Relaxed structures: In0.25Ga0.75As0.25Sb0.75/In0.5625Al0.4375As on InP(001)

Each layer is strained to the substrate's lattice, and an alloy is one quasirandom cell.

A superlattice of the two layers (Al11As32Ga17In20Sb16), relaxed in r2SCAN:
96
Lattice="8.3226 0 0 0 8.3226 0 0 0 36.6402" pbc="T T T"
Ga 4.114 4.207 0.835
In 4.265 8.3 0.821
Ga 0.05 4.206 0.888
In 8.191 8.295 0.861
As 2.116 4.259 2.295
Sb 6.209 4.173 2.419
Sb 2.094 8.238 2.466
As 6.197 8.321 2.574
In 2.171 2.218 3.95
Ga 2.179 6.12 3.95
Ga 6.155 2.027 3.975
Ga 6.148 6.299 3.958
As 4.179 6.217 5.437
Sb 8.312 6.215 5.439
As 4.252 2.082 5.535
Sb 8.243 2.081 5.549
Ga 4.216 4.176 6.883
Ga 4.195 8.285 6.888
Ga 8.31 8.274 7.049
Ga 8.276 4.186 7.054
Sb 2.118 4.225 8.479
Sb 2.126 8.238 8.507
Sb 6.207 4.174 8.592
Sb 6.218 8.312 8.63
In 2.081 2.074 10.201
Ga 6.237 2.126 10.204
Ga 2.095 6.228 10.164
Ga 6.237 6.204 10.196
Sb 0.002 6.191 11.772
Sb 4.164 6.174 11.751
Sb 4.244 2.17 11.872
Sb 8.237 2.151 11.905
Ga 0.066 4.216 13.517
Ga 4.102 4.215 13.469
In 4.282 8.293 13.493
In 8.171 8.288 13.602
As 2.12 4.259 14.939
Sb 6.209 4.19 15.042
Sb 2.122 8.24 15.154
As 6.16 0.002 15.293
Ga 6.128 2.067 16.649
In 2.2 2.237 16.627
Ga 2.207 6.101 16.614
Ga 6.125 6.278 16.644
Sb 0.005 6.214 18.046
As 4.172 6.121 18.142
Sb 8.241 2.08 18.165
As 4.256 2.19 18.251
Al 4.213 4.187 19.702
In 4.174 8.287 19.699
In 8.264 4.193 19.89
In 8.318 8.266 19.89
As 2.219 4.254 21.181
As 6.088 4.177 21.328
As 2.136 8.229 21.365
As 6.191 8.308 21.429
Al 6.202 2.119 22.726
Al 2.123 6.18 22.713
Al 6.2 6.203 22.741
In 2.121 2.139 22.753
As 0.003 6.123 24.049
As 4.157 6.135 24.126
As 4.283 2.176 24.242
As 8.206 2.185 24.164
Al 4.193 4.192 25.636
Al 8.288 4.191 25.597
In 4.192 8.282 25.635
In 8.282 8.281 25.599
As 2.073 4.164 26.928
As 6.247 4.278 27.042
As 2.076 0.003 27.13
As 6.236 8.218 27.246
In 2.1 2.141 28.616
In 6.226 2.141 28.615
In 2.098 6.188 28.616
Al 6.227 6.19 28.614
As 8.212 6.225 30.038
As 4.275 6.128 30.127
As 0.002 2.083 30.157
As 4.163 2.186 30.243
Al 4.188 4.194 31.659
In 8.296 4.194 31.664
In 4.208 8.285 31.67
In 8.27 8.278 31.67
As 2.177 4.28 33.085
As 6.145 4.161 33.168
As 2.074 8.204 33.193
As 6.243 0.01 33.354
In 2.083 2.11 34.583
Al 6.231 2.162 34.629
Al 2.089 6.207 34.607
Al 6.232 6.174 34.596
As 4.173 6.149 35.957
As 8.308 6.133 35.966
As 4.245 2.191 36.065
As 8.232 2.201 36.077
